Relaxed surfaces of La4BaSi3O13 (P63)

Miller indices refer to the conventional cell with roughly a = 9.8 Å, c = 7.4 Å. A slab's termination, or an adsorbate's site, needn't be the most stable one. Unless it was free, the lattice is the bulk crystal's, which may come from another functional.

A (0001) slab (4 Ba, 16 La, 52 O and 12 Si atoms), relaxed in r2SCAN with the first 34 atoms held:
84
Lattice="9.7702 0 0 -4.8851 8.4613 0 0 0 30.4874" pbc="T T F"
O 0.722 4.023 13.249
O -1.762 5.825 13.249
O 1.04 7.075 13.249
O 0 0 13.345
Si 6.05 0.226 13.402
La -1.073 2.049 13.432
Si 2.056 3.108 13.402
Si 6.549 5.127 13.402
La 3.647 6.507 13.432
La -2.574 8.366 13.432
O 4.599 0.955 13.569
O 6.644 3.505 13.569
O 3.413 4.001 13.569
O 6.947 0.652 14.707
O 1.976 2.119 14.707
O 5.732 5.69 14.707
La 4.885 2.82 15.237
Ba 0 5.641 15.251
O -0.747 2.922 15.786
O 2.729 6.353 15.786
O -1.981 7.648 15.786
O 3.845 1.387 16.925
O 6.647 2.637 16.925
O 4.163 4.438 16.925
O 0 0 17.02
La 7.459 0.095 17.108
La 1.238 1.954 17.108
Si -1.664 3.335 17.077
Si 2.829 5.353 17.077
La 5.958 6.412 17.108
Si -1.165 8.235 17.077
O 1.472 4.46 17.244
O -1.759 4.956 17.244
O 0.286 7.506 17.244
Ba 0 5.641 7.901
O -0.5 3.05 8.507
O 2.493 6.504 8.507
O -1.994 7.369 8.507
O 3.544 1.302 9.566
O 6.87 2.418 9.566
O 4.241 4.741 9.566
Si -1.559 3.291 9.723
Si 2.815 5.465 9.723
Si -1.255 8.166 9.723
O 0 0 9.779
La 7.447 0.084 9.847
La 1.235 1.969 9.847
La 5.973 6.407 9.847
O 1.516 4.477 9.888
O -1.766 4.91 9.888
O 0.25 7.536 9.888
O -0.767 2.842 11.117
O 2.807 6.376 11.117
O -2.04 7.704 11.117
Ba 4.885 2.82 11.238
La 0 5.641 11.525
O 6.897 0.817 12.145
O 2.144 2.08 12.145
O 5.614 5.565 12.145
O -0.862 2.775 18.409
O 2.913 6.327 18.409
O -2.051 7.82 18.409
Ba 4.885 2.82 18.799
La 0 5.641 19.089
O 6.969 0.741 19.505
O 2.042 2.055 19.505
O 5.644 5.665 19.505
La -1.094 2.045 20.65
La 3.661 6.491 20.65
La -2.567 8.386 20.65
O 4.578 0.924 20.741
O 6.681 3.502 20.741
O 3.396 4.035 20.741
Si 6.076 0.256 20.801
Si 2.068 3.071 20.801
O 0.668 3.884 20.78
Si 6.511 5.134 20.801
O -1.856 5.941 20.78
O 1.188 7.098 20.78
O 0 0 20.859
O 6.716 1.058 22.085
O 2.444 2.116 22.085
O 5.496 5.287 22.085
La 4.885 2.82 22.26

A (10-10) slab (4 Ba, 16 La, 52 O and 12 Si atoms), relaxed in r2SCAN:
84
Lattice="7.3507 0 0 0 9.7702 0 0 0 32.7226" pbc="T T F"
O 6.73 5.77 6.702
O 3.971 5.638 7.721
Si 5.543 6.095 7.784
La 1.312 5.537 7.853
O 5.602 7.704 8.136
O 6.252 5.339 9.115
O 1.557 3.799 9.259
La 1.84 1.454 10.002
O 4.161 2.107 10.07
La 5.478 8.689 10.058
O 1.586 6.609 10.219
Ba 3.773 4.848 10.343
O 3.052 8.933 10.26
O 6.898 2.074 10.425
O 0.5 9.046 10.696
Si 1.815 8.077 10.92
La 7.334 4.683 10.992
Si 5.413 2.064 11.104
O 5.419 6.754 11.461
O 5.248 0.705 12.008
O 5.425 3.436 12.009
O 2.063 1.488 12.359
O 1.965 4.188 12.377
O 2.098 7.967 12.554
Si 5.502 6.586 13.07
Si 1.964 2.842 13.283
Ba 0.049 0.005 13.428
O 6.879 5.738 13.402
La 3.686 9.744 13.664
O 4.317 5.694 13.751
O 5.46 8.039 13.802
O 0.605 2.818 14.201
La 1.926 6.027 14.236
O 3.22 2.761 14.319
La 5.544 3.641 14.458
O 5.447 1.04 14.997
O 1.917 0.339 15.398
O 0.582 7.775 15.534
O 3.182 7.855 15.582
Si 1.841 8.645 16.112
O 1.993 4.923 16.284
La 5.542 7.159 16.252
O 5.668 4.847 16.438
La 1.867 2.611 16.471
Si 5.517 1.125 16.611
O 6.857 1.915 17.14
O 4.258 1.995 17.189
O 5.592 9.432 17.324
O 1.772 8.73 17.726
La 1.868 6.129 18.264
O 6.896 7.01 18.404
La 5.601 3.743 18.487
O 4.281 6.953 18.521
O 1.784 1.731 18.92
O 0.641 4.076 18.971
La 0.01 0.026 19.058
O 3.204 4.032 19.32
Ba 3.724 9.765 19.294
Si 5.639 6.928 19.44
Si 1.827 3.184 19.652
O 5.773 1.804 20.168
O 5.64 5.582 20.345
O 5.738 8.283 20.364
O 1.75 6.334 20.714
O 1.573 9.065 20.714
O 1.743 3.016 21.262
Si 1.738 7.706 21.619
La 3.659 5.088 21.731
Si 5.491 1.693 21.802
O 4.176 0.724 22.027
O 3.222 7.696 22.298
Ba 0.098 4.922 22.38
O 6.727 0.838 22.463
O 5.261 3.161 22.503
La 1.803 1.082 22.664
O 0.485 7.663 22.653
La 5.515 8.316 22.721
O 5.232 5.971 23.463
O 2.577 4.432 23.608
O 1.927 2.066 24.587
Si 1.867 3.675 24.938
La 4.988 4.234 24.87
O 0.295 4.132 25.001
O 3.055 4.001 26.021

A (0001) slab (4 Ba, 16 La, 52 O and 12 Si atoms), relaxed in r2SCAN with the first 34 atoms held:
84
Lattice="9.7702 0 0 -4.8851 8.4613 0 0 0 29.9718" pbc="T T F"
O 3.845 1.387 13.263
O 6.647 2.637 13.263
O 4.163 4.438 13.263
O 0 0 13.359
La 7.459 0.095 13.446
La 1.238 1.954 13.446
Si -1.664 3.335 13.416
Si 2.829 5.353 13.416
La 5.958 6.412 13.446
Si -1.165 8.235 13.416
O 1.472 4.46 13.583
O -1.759 4.956 13.583
O 0.286 7.506 13.583
O -0.847 2.771 14.721
O 2.909 6.342 14.721
O -2.062 7.809 14.721
Ba 4.885 2.82 15.265
La 0 5.641 15.251
O 6.867 0.814 15.8
O 2.157 2.108 15.8
O 5.632 5.54 15.8
O 0.722 4.023 16.939
O -1.762 5.825 16.939
O 1.04 7.075 16.939
O 0 0 17.034
Si 6.05 0.226 17.091
La -1.073 2.049 17.122
Si 2.056 3.108 17.091
Si 6.549 5.127 17.091
La 3.647 6.507 17.122
La -2.574 8.366 17.122
O 4.599 0.955 17.258
O 6.644 3.505 17.258
O 3.413 4.001 17.258
Ba 4.885 2.82 7.841
La 0 5.641 7.955
O 6.838 1.079 8.434
O 2.401 2 8.434
O 5.416 5.382 8.434
O 0.707 3.939 9.281
O -1.827 5.88 9.281
O 1.12 7.104 9.281
Si 6.09 0.276 9.618
Si 2.079 3.049 9.618
Si 6.486 5.137 9.618
O 0 0 9.659
O 4.624 0.92 9.907
La -1.099 1.994 9.909
O 6.661 3.544 9.907
O 3.37 3.997 9.907
La 3.708 6.512 9.909
La -2.609 8.416 9.909
O 7.03 0.487 10.946
O 1.792 2.13 10.946
O 5.834 5.845 10.946
Ba 0 5.641 11.634
La 4.885 2.82 11.664
O -0.787 2.957 12.066
O 2.718 6.302 12.066
O -1.931 7.664 12.066
O 7.041 0.592 18.318
O 1.877 2.068 18.318
O 5.737 5.802 18.318
La 4.885 2.82 19.102
Ba 0 5.641 19.222
O -0.799 2.993 19.353
O 2.692 6.273 19.353
O -1.893 7.657 19.353
O 0 0 20.183
O 3.625 1.537 20.513
O 6.626 2.371 20.513
O 4.404 4.553 20.513
La 7.473 0.051 20.74
La 1.193 1.965 20.74
Si -1.755 3.192 20.702
Si 2.998 5.346 20.702
La 5.99 6.446 20.74
Si -1.243 8.385 20.702
O 1.759 4.33 20.874
O -2.015 4.773 20.874
O 0.256 7.82 20.874
O -0.934 2.309 21.801
O 3.353 6.498 21.801
O -2.419 8.116 21.801

A (10-12) slab (8 Ba, 32 La, 104 O and 24 Si atoms), relaxed in r2SCAN with the first 78 atoms held:
168
Lattice="9.7702 0 0 0 18.4501 0 0 0 30.5622" pbc="T T F"
O 8.298 18.087 12.178
Si 8.106 8.184 12.29
O 2.909 11.463 12.289
O 6.647 7.483 12.429
Si 6.941 17.202 12.381
O 1.759 17.632 12.375
O 0.847 1.64 12.549
O 2.904 3.865 12.759
La 3.812 16.242 12.83
O 3.845 6.337 12.927
La 1.238 6.93 12.868
Ba 4.885 1.811 13.067
La 0 11.031 13.054
O 7.614 2.678 13.275
O 9.484 15.293 13.391
Si 1.165 14.558 13.529
O 0 5.103 13.566
La 7.459 5.225 13.609
O 5.632 11.157 13.599
O 4.885 14.328 13.566
Si 3.72 4.918 13.709
O 8.923 8.187 13.712
La 7.196 14.275 13.685
O 1.04 13.018 14.031
O 6.861 16.814 13.972
O 5.172 4.316 14.152
Ba 4.885 8.449 14.191
La 0 17.669 14.178
La 3.647 12.571 14.425
La 1.073 3.258 14.463
O 8.008 11.872 14.53
O 2.062 15.469 14.556
O 4.138 17.98 14.642
Si 7.714 2.275 14.857
Si 6.549 11.292 14.947
O 2.157 8.009 14.966
O 9.048 1.375 15.082
O 2.823 5.048 15.076
O 3.127 1.977 15.168
O 0.722 10.219 15.247
O 6.357 1.522 15.366
O 6.867 6.822 15.482
O 3.413 10.326 15.549
Si 3.221 0.423 15.661
O 7.794 3.702 15.66
O 6.644 9.871 15.747
Si 2.056 9.441 15.752
O 1.762 18.173 15.8
O 5.732 12.329 15.92
O 7.789 14.554 16.13
La 8.697 8.482 16.201
La 6.123 17.619 16.239
O 8.73 17.026 16.298
La 4.885 3.27 16.426
Ba 0 12.5 16.438
O 2.729 13.367 16.646
O 4.599 7.533 16.762
O 0 6.567 16.937
Si 6.05 6.798 16.9
O 4.885 15.792 16.937
O 0.747 3.396 16.97
La 2.574 15.915 16.98
O 4.038 0.427 17.083
La 2.311 6.515 17.056
Si 8.605 15.607 17.08
O 1.976 9.053 17.343
O 5.925 5.257 17.403
La 4.885 9.908 17.549
O 0.286 15.005 17.523
Ba 0 0.688 17.562
La 8.532 4.81 17.796
La 5.958 13.947 17.834
O 3.123 4.111 17.901
O 6.947 7.708 17.927
O 9.023 10.22 18.013
Si 2.829 12.964 18.228
O 7.042 0.248 18.337
Si 1.664 3.531 18.319
O 4.67 15.085 8.117
O 3.411 17.482 8.356
O 1.634 4.938 8.596
O 0.67 7.309 8.723
O 7.029 4.338 8.792
O 3.466 7.095 8.783
Si 3.519 15.939 8.868
Si 2.01 6.466 9.049
O 2.155 15.114 9.127
La 8.913 5.468 9.544
Ba 0.069 9.608 9.517
O 7.676 11.562 9.56
O 8.573 14.094 9.627
La 6.154 14.489 9.706
La 4.685 0.153 9.755
O 2.517 10.607 9.879
Si 6.129 3.878 10.056
O 4.573 4.384 10.074
O 0.546 0.429 10.294
O 6.144 2.224 10.287
La 2.526 12.995 10.294
La 2.279 3.647 10.404
Si 8.542 12.668 10.383
O 4.838 12.84 10.425
O 4.251 16.21 10.384
O 9.748 3.664 10.537
Ba 0.165 16.152 10.523
O 2.136 6.18 10.735
La 4.624 6.761 10.703
O 0.245 12.106 10.805
O 3.03 1.166 11.029
La 8.518 1.896 11.168
La 5.979 11.017 11.21
O 6.869 4.676 11.304
O 9 7.262 11.269
Si 2.789 10.074 11.39
Si 1.566 0.575 11.535
O 4.162 9.177 11.493
O 7.021 15.799 11.571
O 8.051 9.725 11.757
O 7.68 12.809 11.801
O 1.46 9.284 11.942
O 5.623 18.036 11.905
O 1.991 14.594 12.112
O 4.167 12.058 18.489
O 7.967 12.649 18.514
O 7.726 15.747 18.458
O 1.49 12.25 18.798
O 1.85 17.489 18.774
O 5.528 2.409 18.863
O 8.248 2.568 18.886
O 3 14.412 18.989
Si 8.17 11.126 19.089
Si 6.921 1.632 19.182
O 1.674 2.159 19.227
O 0.878 4.654 19.225
La 3.694 0.668 19.421
O 3.025 6.769 19.443
O 6.728 10.403 19.398
La 1.217 9.852 19.517
O 3.757 9.429 19.602
O 4.938 17.285 19.829
O 7.679 5.525 19.943
O 9.711 7.988 19.85
La 9.64 13.959 19.854
Ba 5.026 4.896 20.059
La 7.429 8.004 20.273
O 5.564 14.06 20.262
Si 1.224 17.36 20.31
Si 3.646 7.981 20.383
O 9.138 11.261 20.391
La 7.211 17.125 20.4
O 9.585 18.179 20.383
O 7.163 1.197 20.745
O 1.115 15.796 20.729
O 5.138 7.554 20.846
La 9.404 2.179 20.898
La 3.768 15.737 20.888
La 0.904 6.39 20.988
Ba 5.065 11.518 21.072
O 7.983 14.768 21.192
O 2.439 18.033 21.176
O 2.429 8.202 21.452
Si 7.879 5.192 21.601
Si 6.465 14.357 21.66
O 9.232 4.237 21.765
O 8.422 6.683 22.042
O 6.518 4.561 22.076
O 5.809 15.811 22.084
O 6.24 13.077 22.563

A (10-11) slab (4 Ba, 16 La, 52 O and 12 Si atoms), relaxed in r2SCAN with the first 38 atoms held:
84
Lattice="9.7702 0 0 4.8851 11.2083 0 0 0 27.8993" pbc="T T F"
Si 7.714 1.27 11.771
O 4.599 6.857 12.007
La 4.885 9.36 12.043
O 7.794 2.873 12.108
O 11.747 8.483 12.103
O 3.127 1.08 12.158
O 9.048 0.479 12.256
Si 6.05 6.198 12.359
O 9.023 9.796 12.392
O 6.357 0.706 12.483
O 9.77 5.989 12.464
La 12.082 5.975 12.593
La 4.885 2.691 12.968
O 6.947 7.375 13.065
Si 8.106 10.955 13.095
O 5.925 4.88 13.302
O 10.517 2.975 13.449
O 6.647 10.328 13.438
La 8.532 4.572 13.812
La 11.008 9.932 14.024
O 3.123 3.937 14.122
O 13.615 9.384 14.258
O 4.038 0.177 14.45
Si 1.664 3.51 14.694
Ba 9.77 0.571 14.828
O 12.674 6.977 14.841
O 9.77 8.4 15.239
La 7.459 8.529 15.242
O 5.607 2.577 15.303
O 10.617 4.791 15.31
Si 3.72 8.267 15.43
O 8.298 2.769 15.559
O 7.042 0.384 15.7
O 7.614 6 15.69
Ba 4.885 5.11 15.753
O 1.759 2.395 15.884
Si 6.941 1.986 16.018
O 5.172 7.826 16.034
O 5.443 9.574 8.078
La 8.98 0.169 8.77
O 8.088 9.847 8.827
O 4.902 4.45 8.931
Ba 4.634 6.971 9.094
Si 6.58 9.749 9.231
O 3.087 2.342 9.326
O 9.385 2.511 9.364
Si 4.051 3.492 9.92
La 7.301 3.645 9.874
O 10.391 8.803 9.88
Ba 4.764 0.136 10.01
O 13.089 9.34 10.007
O 5.961 11.077 10.09
O 7.37 1.085 10.169
O 12.133 6.82 10.195
O 6.428 8.531 10.353
Si 11.819 8.388 10.471
O 5.321 2.729 10.679
La 1.34 2.237 10.923
O 6.946 5.745 11.028
O 3.183 4.085 11.205
La 8.688 7.75 11.157
La 10.882 6.775 16.542
O 12.542 8.815 16.689
O 6.68 10.461 16.665
La 3.571 1.081 16.824
Si 7.711 5.984 17.326
O 9.35 0.59 17.493
La 9.895 3.076 17.591
O 7.179 2.21 17.658
O 3.925 3.453 17.732
O 7.467 7.564 17.725
O 9.146 5.413 17.766
O 3.272 6.093 17.81
La 12.157 10.866 17.939
O 6.442 5.212 18.038
Si 5.835 10.996 17.985
O 5.264 0.676 18.432
La 5.243 7.524 18.42
O 1.861 0.998 18.549
Si 3.161 4.665 18.644
O 11.402 4.264 18.807
O 5.215 9.77 18.879
La 5.645 3.095 19.152
O 4.174 4.742 19.912
